Relaxed surfaces of ZnCdTe2 (I-42d)

Miller indices refer to the conventional cell with roughly a = 6.3 Å, c = 12.6 Å. A slab's termination, or an adsorbate's site, needn't be the most stable one. Unless it was free, the lattice is the bulk crystal's, which may come from another functional.

A (110) slab (6 Cd, 12 Te and 6 Zn atoms), relaxed in r2SCAN:
24
Lattice="7.7209 0 0 -2.4889 7.3088 0 0 0 25.836" pbc="T T F"
Te 0.1 2.827 6.984
Te 2.515 6.337 7.205
Cd 7.428 0.225 7.862
Zn 2.297 3.843 7.879
Cd -1.131 3.589 9.398
Zn 1.461 7.24 9.434
Te 3.919 2.606 9.475
Te -1.054 6.408 9.731
Te 2.782 6.445 11.641
Te 0.035 2.607 11.834
Cd 2.694 3.612 11.849
Zn -2.412 7.254 11.868
Zn -1.168 3.6 13.968
Te -1.21 6.261 14.002
Cd 1.449 7.266 13.987
Te 4.026 2.79 14.196
Te 0.19 2.753 16.105
Zn 2.705 3.586 16.402
Te 2.674 6.26 16.361
Cd -2.375 7.244 16.438
Zn 3.541 0.188 17.957
Cd 6.184 3.879 17.974
Te 3.76 2.682 18.631
Te -1.145 6.482 18.852

A (102) slab (10 Cd, 20 Te and 10 Zn atoms), relaxed in r2SCAN:
40
Lattice="6.3558 0 0 0 17.8673 0 0 0 23.5321" pbc="T T F"
Te 1.605 4.656 7.006
Te 1.402 0.012 7.11
Te 1.714 8.952 7.107
Te 1.507 13.245 7.226
Cd 2.812 2.295 7.809
Cd 2.821 15.61 7.839
Zn 2.829 6.755 7.875
Zn 2.834 11.136 7.909
Cd 0.173 4.481 9.43
Zn 0.16 17.863 9.424
Cd 0.157 8.935 9.457
Te 4.875 11.258 9.487
Zn 0.133 13.386 9.46
Te 5.045 15.628 9.506
Te 4.919 2.136 9.613
Te 4.753 6.704 9.599
Te 1.673 0.093 11.639
Zn 3.301 2.211 11.718
Cd 3.276 15.61 11.72
Te 1.836 4.439 11.766
Zn 3.301 6.668 11.814
Cd 3.276 11.136 11.812
Te 1.51 13.373 11.766
Te 1.673 8.786 11.893
Te 4.753 2.174 13.933
Te 4.919 6.743 13.919
Te 5.045 11.118 14.026
Te 4.875 15.488 14.045
Cd 0.173 4.398 14.102
Zn 0.16 8.883 14.108
Zn 0.133 13.36 14.072
Cd 0.157 17.811 14.075
Zn 2.834 15.61 15.624
Zn 2.829 2.124 15.658
Cd 2.812 6.584 15.723
Cd 2.821 11.136 15.693
Te 1.507 13.501 16.306
Te 1.402 8.867 16.422
Te 1.714 17.794 16.425
Te 1.605 4.223 16.527

A (001) slab (4 Cd, 8 Te and 4 Zn atoms), relaxed in r2SCAN with the first 6 atoms held:
16
Lattice="6.3558 0 0 0 6.3558 0 0 0 26.9362" pbc="T T F"
Te 4.767 1.745 11.899
Te 1.589 4.611 11.899
Cd 0 0 13.468
Zn 3.178 3.178 13.468
Te 1.745 1.589 15.038
Te 4.611 4.767 15.038
Zn 0 0 8.601
Te 1.64 1.808 8.67
Te 4.716 4.548 8.67
Cd 3.178 0 10.308
Zn 0 3.178 10.31
Zn 3.178 0 16.635
Cd 0 3.178 16.634
Te 4.946 1.238 18.247
Te 1.41 5.118 18.247
Cd 3.178 3.178 18.391

A (100) slab (8 Cd, 16 Te and 8 Zn atoms), relaxed in r2SCAN:
32
Lattice="6.3558 0 0 0 12.5562 0 0 0 27.0916" pbc="T T F"
Te 1.73 1.716 8.544
Cd 6.3 6.348 8.593
Zn 0.058 12.488 8.601
Te 4.39 4.546 8.705
Te 4.725 10.718 8.711
Te 1.864 8.119 8.882
Cd 6.321 3.138 10.326
Cd 3.175 12.534 10.328
Zn 3.185 6.293 10.36
Zn 0.03 9.409 10.378
Te 4.824 7.808 11.829
Te 1.71 4.724 11.94
Te 1.408 11.027 11.974
Te 4.766 1.541 12.094
Zn 3.158 3.125 13.49
Cd 3.201 9.438 13.476
Zn 6.336 0.014 13.602
Cd 0.023 6.257 13.615
Te 1.588 1.598 14.998
Te 4.585 4.668 15.117
Te 4.888 10.971 15.152
Te 1.646 7.887 15.262
Zn 3.208 6.286 16.713
Zn 0.008 9.402 16.731
Cd 3.143 0.001 16.765
Cd 6.353 3.161 16.763
Te 5.042 7.576 18.209
Te 1.547 4.977 18.381
Te 1.212 11.149 18.387
Te 4.908 1.423 18.548
Zn 3.236 3.208 18.491
Cd 3.122 9.347 18.499
